Relaxed structures from a DFT study of interstitial Na at the inversion domain boundary of the type IDB* on (10-10) in AlN (P63mc)

They can include metastable forms and reference structures, such as a clean host or a free molecule. Learned potentials proposed many of the starting structures, and made any amorphous part.

A guest at one site (Al168N168Na, charge +1), relaxed in r2SCAN:
337
Lattice="9.3213 0 0 0 9.9579 0 0 0 37.7299" pbc="T T T"
N 0.001 3.043 0.849
N 3.111 3.042 0.847
N 6.212 3.042 0.847
Al 0.001 4.943 0.831
Al 3.115 4.941 0.831
Al 6.208 4.941 0.831
N 3.112 8.022 0.849
N 6.211 8.022 0.849
Al 0.001 9.92 0.841
Al 3.111 9.92 0.84
Al 6.213 9.92 0.84
N 0.001 8.021 0.851
N 1.556 0.552 1.746
N 7.767 0.552 1.746
Al 1.557 2.449 1.724
Al 4.662 2.45 1.732
Al 7.766 2.449 1.724
N 1.562 5.533 1.727
N 7.761 5.533 1.727
Al 1.56 7.432 1.726
Al 4.662 7.429 1.737
Al 7.764 7.432 1.726
N 4.662 0.55 1.753
N 4.662 5.529 1.754
N 1.559 3.038 3.531
N 4.662 3.04 3.538
N 7.765 3.038 3.531
Al 1.576 4.937 3.495
Al 4.662 4.94 3.541
Al 7.748 4.937 3.495
N 1.567 8.025 3.532
N 4.662 8.012 3.547
N 7.757 8.025 3.532
Al 1.563 9.921 3.528
Al 4.662 9.915 3.536
Al 7.76 9.921 3.528
N 0.001 5.566 4.332
N 0.001 0.536 4.438
N 3.109 0.546 4.449
N 6.214 0.546 4.449
Al 0.001 2.432 4.392
Al 3.114 2.444 4.415
Al 6.21 2.444 4.415
Al 3.109 7.42 4.427
Al 6.215 7.42 4.427
Al 0.001 7.462 4.384
N 3.1 5.52 4.452
N 6.223 5.52 4.452
Al 0.001 5.04 6.055
N 0.001 3.043 6.185
N 3.113 3.037 6.226
N 6.211 3.037 6.226
N 0.001 8 6.214
N 3.11 8.007 6.236
N 6.213 8.007 6.236
Al 0.001 9.887 6.224
Al 3.122 9.892 6.236
Al 6.201 9.892 6.236
Al 3.099 4.933 6.254
Al 6.224 4.933 6.254
Al 1.592 2.368 7.04
Al 7.731 2.368 7.04
N 1.555 0.493 7.117
N 4.662 0.535 7.12
N 7.768 0.493 7.117
Al 4.662 2.457 7.103
N 1.519 5.519 7.132
N 4.662 5.505 7.127
N 7.804 5.519 7.132
Al 1.553 7.448 7.104
Al 4.662 7.428 7.109
Al 7.77 7.448 7.104
Na 0.001 4.039 8.056
Al 1.553 0.63 9.008
Al 7.77 0.63 9.008
Al 4.662 0.651 9.003
N 1.519 2.56 8.981
N 4.662 2.573 8.986
N 7.804 2.56 8.981
Al 4.662 5.622 9.01
N 4.662 7.543 8.993
N 1.555 7.585 8.995
N 7.768 7.585 8.995
Al 1.592 5.71 9.073
Al 7.731 5.71 9.073
N 0.001 0.078 9.898
N 3.11 0.071 9.877
N 6.213 0.071 9.877
Al 3.099 3.146 9.858
Al 6.224 3.146 9.858
N 0.001 5.035 9.928
N 3.113 5.042 9.886
N 6.211 5.042 9.886
Al 0.001 8.15 9.889
Al 3.122 8.145 9.876
Al 6.201 8.145 9.876
Al 0.001 3.038 10.058
Al 0.001 0.616 11.729
Al 3.109 0.659 11.686
Al 6.215 0.659 11.686
N 3.1 2.559 11.661
N 6.224 2.559 11.661
Al 0.001 5.646 11.721
Al 3.114 5.634 11.698
Al 6.21 5.634 11.698
N 0.001 7.542 11.675
N 3.11 7.532 11.664
N 6.214 7.532 11.664
N 0.001 2.512 11.781
N 1.567 0.054 12.581
N 4.662 0.066 12.566
N 7.757 0.054 12.581
Al 1.576 3.142 12.618
Al 4.662 3.138 12.571
Al 7.748 3.142 12.618
N 1.559 5.041 12.581
N 4.662 5.038 12.574
N 7.765 5.041 12.581
Al 1.564 8.115 12.585
Al 4.662 8.122 12.577
Al 7.76 8.115 12.585
Al 1.56 0.647 14.387
Al 4.662 0.649 14.376
Al 7.764 0.647 14.387
N 1.563 2.546 14.386
N 4.662 2.549 14.358
N 7.761 2.546 14.386
Al 1.557 5.629 14.389
Al 4.662 5.629 14.38
Al 7.766 5.629 14.389
N 1.556 7.526 14.367
N 4.662 7.528 14.36
N 7.768 7.526 14.367
N 0.001 0.058 15.261
N 3.112 0.057 15.264
N 6.211 0.057 15.264
Al 0.001 3.136 15.282
Al 3.116 3.138 15.282
Al 6.208 3.138 15.282
N 0.001 5.036 15.264
N 3.111 5.037 15.265
N 6.213 5.037 15.265
Al 0.001 8.116 15.272
Al 3.111 8.116 15.273
Al 6.213 8.116 15.273
Al 0.001 0.646 17.067
Al 3.11 0.646 17.067
Al 6.213 0.646 17.067
N 0.001 2.545 17.06
N 3.112 2.546 17.06
N 6.212 2.546 17.06
Al 0.001 5.626 17.068
Al 3.109 5.627 17.068
Al 6.214 5.627 17.068
N 0.001 7.525 17.054
N 3.109 7.525 17.055
N 6.215 7.525 17.055
N 1.555 0.056 17.949
N 7.768 0.056 17.949
N 4.662 0.055 17.952
Al 1.556 3.136 17.961
Al 4.662 3.137 17.966
Al 7.768 3.136 17.961
N 1.555 5.035 17.95
N 4.662 5.035 17.953
N 7.769 5.035 17.95
Al 1.555 8.115 17.958
Al 4.662 8.115 17.96
Al 7.769 8.115 17.958
N 1.555 2.545 19.744
N 4.662 2.545 19.747
N 7.769 2.545 19.744
N 1.555 7.524 19.742
N 4.662 7.524 19.744
N 7.769 7.524 19.742
Al 1.555 0.646 19.751
Al 4.662 0.646 19.752
Al 7.769 0.646 19.751
Al 1.555 5.625 19.751
Al 4.662 5.625 19.753
Al 7.769 5.625 19.751
N 0.001 0.056 20.636
N 3.108 0.056 20.637
N 6.216 0.056 20.637
Al 0.001 3.136 20.644
Al 3.108 3.136 20.645
Al 6.216 3.136 20.645
N 0.001 5.035 20.637
N 3.108 5.035 20.638
N 6.216 5.035 20.638
Al 0.001 8.115 20.642
Al 3.108 8.115 20.643
Al 6.216 8.115 20.643
Al 0.001 0.645 22.436
Al 3.108 0.645 22.436
Al 6.216 0.645 22.436
N 0.001 2.546 22.43
N 3.108 2.546 22.431
N 6.216 2.546 22.431
Al 0.001 5.624 22.436
Al 3.108 5.625 22.436
Al 6.216 5.625 22.436
N 0.001 7.525 22.429
N 3.108 7.525 22.43
N 6.215 7.525 22.43
N 1.554 0.057 23.323
N 4.662 0.057 23.323
N 7.769 0.057 23.323
Al 1.554 3.14 23.323
Al 4.662 3.139 23.323
Al 7.769 3.14 23.323
N 1.555 5.036 23.323
N 4.662 5.036 23.324
N 7.769 5.036 23.323
Al 1.555 8.118 23.322
Al 4.662 8.118 23.322
Al 7.769 8.118 23.322
Al 1.555 0.651 25.125
Al 4.662 0.651 25.125
Al 7.769 0.651 25.125
N 1.555 2.54 25.114
N 4.662 2.54 25.114
N 7.769 2.54 25.114
Al 1.555 5.63 25.125
Al 4.662 5.63 25.125
Al 7.769 5.63 25.125
N 1.555 7.519 25.114
N 4.662 7.519 25.114
N 7.769 7.519 25.114
N 0.001 0.068 25.984
N 3.108 0.068 25.984
N 6.215 0.068 25.984
Al 0.001 3.127 25.981
Al 3.108 3.127 25.981
Al 6.215 3.127 25.981
N 0.001 5.047 25.984
N 3.108 5.047 25.984
N 6.215 5.047 25.984
Al 0.001 8.106 25.98
Al 3.108 8.106 25.98
Al 6.215 8.106 25.98
N 0.001 3.032 27.859
N 3.108 3.032 27.859
N 6.215 3.032 27.859
Al 0.001 4.951 27.862
Al 3.108 4.951 27.862
Al 6.215 4.951 27.862
N 0.001 8.01 27.859
N 3.108 8.01 27.859
N 6.215 8.01 27.859
Al 0.001 9.93 27.862
Al 3.108 9.93 27.862
Al 6.215 9.93 27.862
N 1.555 0.559 28.729
N 4.662 0.559 28.729
N 7.769 0.559 28.729
Al 1.554 2.448 28.718
Al 4.662 2.448 28.718
Al 7.769 2.448 28.718
N 1.554 5.538 28.728
N 4.662 5.538 28.728
N 7.769 5.538 28.728
Al 1.554 7.427 28.718
Al 4.662 7.427 28.718
Al 7.769 7.427 28.718
N 1.554 3.043 30.519
N 4.662 3.042 30.519
N 7.769 3.043 30.519
Al 1.554 4.939 30.519
Al 4.662 4.939 30.519
Al 7.769 4.939 30.519
N 1.554 8.022 30.519
N 4.662 8.022 30.519
N 7.769 8.022 30.519
Al 1.554 9.918 30.52
Al 4.662 9.918 30.52
Al 7.769 9.918 30.52
N 0.001 0.554 31.413
N 3.108 0.554 31.412
N 6.215 0.554 31.412
Al 0.001 2.454 31.407
Al 3.108 2.454 31.406
Al 6.215 2.454 31.406
N 0.001 5.533 31.412
N 3.108 5.533 31.411
N 6.215 5.533 31.411
Al 0.001 7.433 31.407
Al 3.108 7.433 31.406
Al 6.215 7.433 31.406
N 0.001 3.044 33.206
N 3.108 3.044 33.205
N 6.215 3.044 33.205
Al 0.001 4.943 33.199
Al 3.108 4.942 33.197
Al 6.215 4.942 33.197
N 0.001 8.023 33.206
N 3.108 8.023 33.205
N 6.216 8.023 33.205
Al 0.001 9.921 33.2
Al 3.108 9.921 33.199
Al 6.215 9.921 33.199
N 1.555 0.554 34.1
N 4.662 0.554 34.099
N 7.769 0.554 34.1
Al 1.555 2.453 34.092
Al 4.662 2.453 34.09
Al 7.769 2.453 34.092
N 1.555 5.533 34.098
N 4.662 5.534 34.095
N 7.768 5.533 34.098
Al 1.555 7.433 34.092
Al 4.662 7.433 34.09
Al 7.769 7.433 34.092
N 1.555 3.043 35.892
N 4.662 3.043 35.89
N 7.768 3.043 35.892
Al 1.556 4.943 35.881
Al 4.662 4.942 35.877
Al 7.768 4.943 35.881
N 1.555 8.022 35.893
N 4.662 8.023 35.89
N 7.768 8.022 35.893
Al 1.555 9.921 35.884
Al 4.662 9.921 35.882
Al 7.768 9.921 35.884
N 0.001 0.553 36.789
N 3.109 0.553 36.788
N 6.214 0.553 36.788
Al 0.001 2.453 36.775
Al 3.109 2.452 36.774
Al 6.214 2.452 36.774
N 0.001 5.533 36.782
N 3.111 5.533 36.782
N 6.212 5.533 36.782
Al 0.001 7.432 36.776
Al 3.11 7.432 36.775
Al 6.213 7.432 36.775

A guest at one site (Al168N168Na, charge +1), relaxed in r2SCAN:
337
Lattice="9.3213 0 0 0 9.9579 0 0 0 37.7299" pbc="T T T"
N 6.219 3.044 0.85
N 9.318 3.044 0.85
Al 3.108 4.943 0.842
Al 6.218 4.943 0.841
Al 9.32 4.943 0.841
N 3.108 8.023 0.85
N 6.218 8.022 0.848
N 9.319 8.022 0.848
Al 3.108 9.923 0.832
Al 6.223 9.921 0.832
Al 9.315 9.921 0.832
N 3.108 3.043 0.852
N 1.547 0.555 1.728
N 4.67 0.555 1.728
Al 1.55 2.454 1.727
Al 4.667 2.454 1.727
Al 7.769 2.452 1.738
N 1.553 5.533 1.747
N 4.663 5.533 1.747
Al 1.552 7.43 1.725
Al 4.664 7.43 1.725
Al 7.769 7.43 1.734
N 7.769 0.552 1.755
N 7.769 5.531 1.754
N 1.542 3.047 3.533
N 4.674 3.047 3.533
N 7.769 3.035 3.548
Al 1.546 4.943 3.529
Al 4.671 4.943 3.529
Al 7.769 4.937 3.537
N 1.551 8.018 3.532
N 4.666 8.018 3.532
N 7.769 8.021 3.539
Al 1.533 9.917 3.496
Al 4.683 9.917 3.496
Al 7.769 9.92 3.542
N 3.108 0.589 4.333
Al 0.001 2.442 4.428
Al 6.216 2.442 4.428
Al 3.108 2.485 4.385
N 0 5.527 4.45
N 3.108 5.516 4.439
N 6.217 5.526 4.45
Al 3.108 7.413 4.393
Al 6.221 7.425 4.416
Al 9.317 7.425 4.416
N 0.009 0.542 4.453
N 6.207 0.542 4.453
Al 3.108 0.063 6.056
N 3.108 3.023 6.215
N 6.218 3.029 6.237
N 9.32 3.029 6.237
Al 3.108 4.909 6.225
Al 6.229 4.914 6.237
Al 9.308 4.914 6.237
N 3.108 8.023 6.186
N 6.22 8.017 6.227
N 9.318 8.017 6.227
Al 0.01 9.913 6.255
Al 6.206 9.913 6.255
Al 1.517 7.348 7.041
Al 4.7 7.348 7.041
N 1.59 0.541 7.133
N 4.626 0.541 7.133
N 7.769 0.528 7.128
Al 1.556 2.471 7.106
Al 4.66 2.471 7.106
Al 7.769 2.45 7.11
N 1.554 5.474 7.118
N 4.662 5.474 7.118
N 7.769 5.515 7.121
Al 7.769 7.437 7.104
Na 3.108 9.019 8.057
Al 7.769 0.644 9.011
N 1.554 2.608 8.996
N 4.662 2.608 8.996
N 7.769 2.566 8.994
Al 1.556 5.61 9.009
Al 4.66 5.61 9.009
Al 7.769 5.631 9.004
N 1.59 7.54 8.982
N 4.626 7.54 8.982
N 7.769 7.553 8.987
Al 1.517 0.733 9.074
Al 4.7 0.733 9.074
N 3.108 0.058 9.929
N 6.22 0.064 9.887
N 9.318 0.064 9.887
Al 3.108 3.172 9.89
Al 6.229 3.167 9.878
Al 9.308 3.167 9.878
N 3.108 5.059 9.899
N 6.218 5.052 9.878
N 9.32 5.052 9.878
Al 0.01 8.126 9.86
Al 6.206 8.126 9.86
Al 3.108 8.019 10.059
Al 3.108 0.669 11.722
Al 6.221 0.657 11.699
Al 9.317 0.657 11.699
N 0 2.555 11.665
N 3.108 2.565 11.676
N 6.217 2.555 11.665
Al 0.001 5.639 11.687
Al 3.108 5.596 11.73
Al 6.216 5.639 11.687
N 0.009 7.539 11.662
N 6.207 7.539 11.662
N 3.108 7.492 11.782
N 1.551 0.063 12.583
N 4.666 0.063 12.583
N 7.769 0.061 12.576
Al 1.546 3.138 12.586
Al 4.671 3.138 12.586
Al 7.769 3.144 12.578
N 1.543 5.034 12.582
N 4.674 5.034 12.582
N 7.769 5.046 12.567
Al 1.534 8.122 12.619
Al 4.683 8.122 12.619
Al 7.769 8.119 12.573
Al 1.552 0.652 14.39
Al 4.664 0.652 14.39
Al 7.769 0.651 14.381
N 1.553 2.549 14.368
N 4.663 2.549 14.368
N 7.769 2.55 14.361
Al 1.55 5.627 14.388
Al 4.667 5.627 14.388
Al 7.769 5.629 14.377
N 1.547 7.526 14.387
N 4.67 7.526 14.387
N 7.769 7.53 14.36
N 3.108 0.058 15.265
N 6.218 0.059 15.267
N 9.32 0.059 15.267
Al 3.108 3.139 15.273
Al 6.218 3.139 15.274
Al 9.32 3.139 15.274
N 3.108 5.038 15.263
N 6.22 5.037 15.265
N 9.318 5.037 15.265
Al 3.108 8.116 15.283
Al 6.223 8.118 15.283
Al 9.315 8.118 15.283
Al 0 0.649 17.07
Al 3.108 0.648 17.069
Al 6.217 0.649 17.07
N 0 2.547 17.056
N 3.108 2.547 17.055
N 6.216 2.547 17.056
Al -0.001 5.627 17.069
Al 3.108 5.627 17.068
Al 6.217 5.627 17.069
N 3.108 7.525 17.062
N 6.219 7.526 17.062
N 9.319 7.526 17.062
N 1.554 0.057 17.951
N 4.662 0.057 17.951
N 7.769 0.058 17.954
Al 1.554 3.137 17.96
Al 4.662 3.137 17.96
Al 7.769 3.137 17.961
N 1.554 5.036 17.95
N 4.662 5.036 17.95
N 7.769 5.036 17.954
Al 1.554 8.116 17.963
Al 4.663 8.116 17.963
Al 7.769 8.117 17.967
N 1.555 2.547 19.743
N 4.662 2.547 19.743
N 7.769 2.547 19.745
N 1.554 7.525 19.746
N 4.662 7.525 19.746
N 7.769 7.525 19.748
Al 1.555 0.647 19.752
Al 4.662 0.647 19.752
Al 7.769 0.648 19.754
Al 1.555 5.626 19.752
Al 4.662 5.626 19.752
Al 7.769 5.626 19.754
N 0.002 0.057 20.639
N 3.108 0.057 20.638
N 6.215 0.057 20.639
Al 0.001 3.137 20.644
Al 3.108 3.137 20.644
Al 6.215 3.137 20.644
N 0.002 5.036 20.638
N 3.108 5.036 20.637
N 6.215 5.036 20.638
Al 0.002 8.116 20.646
Al 3.108 8.116 20.645
Al 6.215 8.116 20.646
Al 0.001 0.647 22.437
Al 3.108 0.647 22.437
Al 6.215 0.647 22.437
N 0.001 2.547 22.431
N 3.108 2.547 22.431
N 6.215 2.547 22.431
Al 0.001 5.626 22.437
Al 3.108 5.626 22.437
Al 6.215 5.626 22.437
N 0.001 7.526 22.433
N 3.108 7.526 22.432
N 6.215 7.526 22.433
N 1.555 0.058 23.325
N 4.662 0.058 23.325
N 7.769 0.059 23.325
Al 1.555 3.141 23.324
Al 4.662 3.141 23.324
Al 7.769 3.141 23.324
N 1.555 5.037 23.325
N 4.662 5.037 23.325
N 7.769 5.037 23.325
Al 1.555 8.12 23.324
Al 4.662 8.12 23.324
Al 7.769 8.12 23.324
Al 1.555 0.653 25.126
Al 4.662 0.653 25.126
Al 7.769 0.653 25.126
N 1.555 2.542 25.115
N 4.662 2.542 25.115
N 7.769 2.542 25.115
Al 1.555 5.632 25.126
Al 4.662 5.632 25.126
Al 7.769 5.632 25.126
N 1.555 7.521 25.115
N 4.662 7.521 25.115
N 7.769 7.521 25.116
N 0.001 0.07 25.985
N 3.108 0.07 25.985
N 6.215 0.07 25.985
Al 0.001 3.129 25.982
Al 3.108 3.129 25.982
Al 6.215 3.129 25.982
N 0.001 5.049 25.985
N 3.108 5.049 25.985
N 6.215 5.049 25.985
Al 0.001 8.108 25.982
Al 3.108 8.108 25.982
Al 6.215 8.108 25.982
N 0.001 3.033 27.86
N 3.108 3.033 27.86
N 6.215 3.033 27.86
Al 0.001 4.953 27.863
Al 3.108 4.953 27.863
Al 6.215 4.953 27.863
N 0.001 8.012 27.86
N 3.108 8.012 27.86
N 6.215 8.012 27.86
Al 0.001 9.932 27.863
Al 3.108 9.932 27.863
Al 6.215 9.932 27.863
N 1.555 0.561 28.729
N 4.662 0.561 28.729
N 7.769 0.561 28.729
Al 1.555 2.45 28.719
Al 4.662 2.45 28.719
Al 7.769 2.45 28.719
N 1.555 5.54 28.73
N 4.662 5.54 28.73
N 7.769 5.54 28.73
Al 1.555 7.429 28.719
Al 4.662 7.429 28.719
Al 7.769 7.429 28.719
N 1.555 3.044 30.52
N 4.662 3.044 30.52
N 7.769 3.044 30.52
Al 1.555 4.941 30.521
Al 4.662 4.941 30.521
Al 7.769 4.941 30.521
N 1.555 8.023 30.52
N 4.662 8.023 30.52
N 7.769 8.023 30.52
Al 1.555 9.92 30.521
Al 4.662 9.92 30.521
Al 7.769 9.92 30.52
N 0.001 0.555 31.412
N 3.108 0.555 31.413
N 6.215 0.555 31.412
Al 0.001 2.456 31.407
Al 3.108 2.456 31.408
Al 6.215 2.456 31.407
N 0.001 5.534 31.414
N 3.108 5.534 31.414
N 6.215 5.534 31.414
Al 0.001 7.435 31.407
Al 3.108 7.435 31.408
Al 6.215 7.435 31.407
N 0.001 3.045 33.206
N 3.108 3.045 33.207
N 6.215 3.045 33.206
Al 0.001 4.944 33.2
Al 3.108 4.944 33.201
Al 6.215 4.944 33.2
N 0.001 8.024 33.206
N 3.108 8.024 33.207
N 6.215 8.024 33.206
Al 0.001 9.923 33.198
Al 3.108 9.923 33.2
Al 6.215 9.923 33.198
N 1.554 0.556 34.099
N 4.662 0.556 34.099
N 7.769 0.556 34.097
Al 1.554 2.455 34.093
Al 4.662 2.455 34.093
Al 7.769 2.455 34.091
N 1.555 5.535 34.102
N 4.662 5.535 34.102
N 7.769 5.535 34.1
Al 1.555 7.434 34.093
Al 4.662 7.434 34.093
Al 7.769 7.434 34.091
N 1.554 3.045 35.894
N 4.662 3.045 35.894
N 7.769 3.046 35.891
Al 1.554 4.944 35.885
Al 4.662 4.944 35.885
Al 7.769 4.944 35.884
N 1.554 8.024 35.893
N 4.662 8.024 35.893
N 7.769 8.024 35.891
Al 1.554 9.923 35.882
Al 4.663 9.923 35.882
Al 7.769 9.922 35.878
N 3.108 0.556 36.783
N 6.218 0.556 36.783
N 9.319 0.556 36.783
Al -0.001 2.455 36.776
Al 3.108 2.455 36.777
Al 6.217 2.455 36.776
N 0 5.534 36.789
N 3.108 5.534 36.79
N 6.216 5.534 36.789
Al 0 7.432 36.775
Al 3.108 7.433 36.776
Al 6.216 7.432 36.775
